Relaxed point defects in RuMg7K8F24 (Pm-3m)

Each is one defect in a periodic cell, named by the atoms that it adds and removes. Nearby atoms may have rearranged, and its site needn't be the most stable one. Unless it was free, the lattice is the bulk crystal's, which may come from another functional.

One K vacancy (F96K31Mg28Ru4, charge -1), relaxed in r2SCAN+rVV10:
159
Lattice="7.9717 -7.9717 -7.9717 7.9717 7.9717 -7.9717 7.9717 -7.9717 7.9717" pbc="T T T"
K 13.957 -1.987 -13.948
F 15.888 -0.057 -13.881
Mg 11.955 -3.988 -11.952
Mg 15.944 -3.982 -11.959
F 15.935 -2.002 -11.951
Mg 11.961 0.001 -11.959
F 13.941 -0.008 -11.952
K 13.943 -5.98 -9.958
F 11.965 -3.979 -9.969
F 15.946 -3.995 -9.969
F 19.924 -3.992 -9.965
K 9.963 -2.001 -9.958
K 13.949 -1.994 -9.966
F 11.949 0.003 -9.969
F 15.926 -0.016 -10.045
K 9.963 1.99 -9.963
F 11.951 3.98 -9.965
K 9.961 -5.983 -9.898
F 18.01 -7.967 -7.968
Mg 19.926 -7.969 -7.968
F 21.833 -7.971 -7.965
F 12.011 -5.975 -8.024
F 19.921 -5.975 -7.97
F 15.942 -5.903 -7.968
F 13.949 -3.979 -7.98
Mg 15.936 -3.989 -7.971
F 17.938 -3.988 -7.97
F 9.969 -3.934 -8.022
F 15.946 -2.073 -7.975
F 11.964 -1.994 -7.98
Ru 7.97 -0.008 -7.971
F 10.04 -0.002 -7.969
Mg 11.954 -0.008 -7.971
F 13.87 0.002 -7.972
Ru 15.942 -0.001 -7.978
F 11.955 1.994 -7.97
F 7.976 2.066 -7.967
Mg 7.974 3.982 -7.968
F 9.968 3.978 -7.97
F 7.971 5.889 -7.969
Mg 11.932 -7.944 -7.943
Mg 8.001 -4.012 -7.941
Mg 11.933 -4.01 -7.946
K 13.942 -9.959 -5.979
K 9.96 -9.899 -5.982
F 12.007 -8.023 -5.975
F 19.92 -7.971 -5.974
K 6.045 -5.983 -5.981
K 13.89 -5.979 -5.978
K 17.934 -5.98 -5.978
F 15.945 -3.987 -5.975
F 19.924 -3.988 -5.977
F 7.921 -3.935 -5.972
F 12.014 -3.929 -5.977
K 9.964 -2.053 -5.978
K 5.985 -2.002 -5.979
K 13.945 -1.998 -5.981
K 17.934 -1.993 -5.981
F 11.955 0.001 -5.975
K 5.98 1.989 -5.979
K 9.963 1.99 -5.978
K 13.951 1.991 -5.981
F 7.972 3.978 -5.974
F 11.955 3.981 -5.977
F 15.939 -7.97 -5.901
F 7.974 -0.004 -5.901
Mg 11.955 -11.953 -3.987
Mg 15.944 -11.96 -3.98
F 11.963 -9.969 -3.979
F 15.946 -9.969 -3.992
F 19.923 -9.966 -3.991
F 13.948 -7.979 -3.978
Mg 15.935 -7.972 -3.987
F 17.937 -7.971 -3.987
Mg 7.999 -7.944 -4.01
Mg 11.931 -7.946 -4.01
F 15.945 -5.976 -3.986
F 19.925 -5.979 -3.987
Mg 3.99 -3.988 -3.987
F 5.973 -3.979 -3.977
Mg 7.996 -4.011 -4.008
Mg 11.933 -4.01 -4.009
F 13.954 -3.977 -3.975
Mg 15.937 -3.987 -3.986
F 17.936 -3.988 -3.988
F 7.963 -1.994 -3.976
F 11.966 -1.99 -3.975
F 15.947 -1.996 -3.989
Mg 3.983 0.001 -3.981
F 5.974 0.003 -3.993
Mg 7.971 -0.008 -3.987
F 9.967 0.002 -3.986
Mg 11.956 -0.006 -3.986
F 13.948 0.004 -3.991
F 7.972 1.994 -3.987
F 11.956 1.992 -3.987
F 5.977 3.979 -3.991
F 9.965 3.981 -3.987
F 9.967 -8.023 -3.932
F 7.918 -5.975 -3.931
F 12.012 -5.977 -3.931
F 9.966 -3.93 -3.929
F 15.947 -7.974 -2.071
K 9.964 -5.979 -2.051
F 7.97 0.005 -2.071
K 13.957 -13.949 -1.985
F 15.937 -11.953 -1.999
K 9.962 -9.959 -2
K 13.949 -9.967 -1.992
F 11.964 -7.979 -1.994
K 5.984 -5.981 -2
K 13.945 -5.982 -1.997
F 7.963 -3.979 -1.992
F 11.968 -3.976 -1.989
F 15.947 -3.992 -1.995
K 1.994 -1.988 -1.986
K 5.976 -1.994 -1.993
K 9.962 -1.998 -1.997
K 13.951 -1.993 -1.991
F 3.993 -0.007 -2
F 11.954 0.004 -1.994
K 9.962 1.991 -1.991
F 15.89 -13.883 -0.053
F 2.061 -0.058 -0.06
Mg 11.962 -11.96 0.002
F 13.943 -11.953 -0.004
F 11.949 -9.97 0.004
F 15.929 -10.048 -0.012
F 10.04 -7.967 -0.003
Mg 11.955 -7.972 -0.007
F 13.87 -7.977 0.007
F 11.957 -5.976 0.002
F 7.976 -5.903 0
Mg 3.983 -3.982 0.002
F 5.973 -3.995 0.005
Mg 7.971 -3.989 -0.006
F 9.967 -3.986 0.002
Mg 11.956 -3.987 -0.005
F 13.947 -3.992 0.006
F 7.967 -2.073 0.006
F 3.992 -2.002 -0.006
F 11.952 -1.996 0.005
F 5.896 -0.015 -0.012
Ru 7.964 -0.001 0.001
Ru 15.94 -0.004 -0.002
F 11.954 -7.971 1.995
K 9.964 -5.979 1.992
F 7.972 -3.988 1.996
F 11.955 -3.988 1.993
K 9.961 -1.992 1.992
F 7.976 -7.969 2.068
F 11.951 -9.966 3.981
Mg 7.975 -7.969 3.984
F 9.968 -7.971 3.98
F 7.972 -5.975 3.979
F 11.957 -5.979 3.982
F 5.977 -3.992 3.982
F 9.965 -3.986 3.982
F 7.972 -7.969 5.891
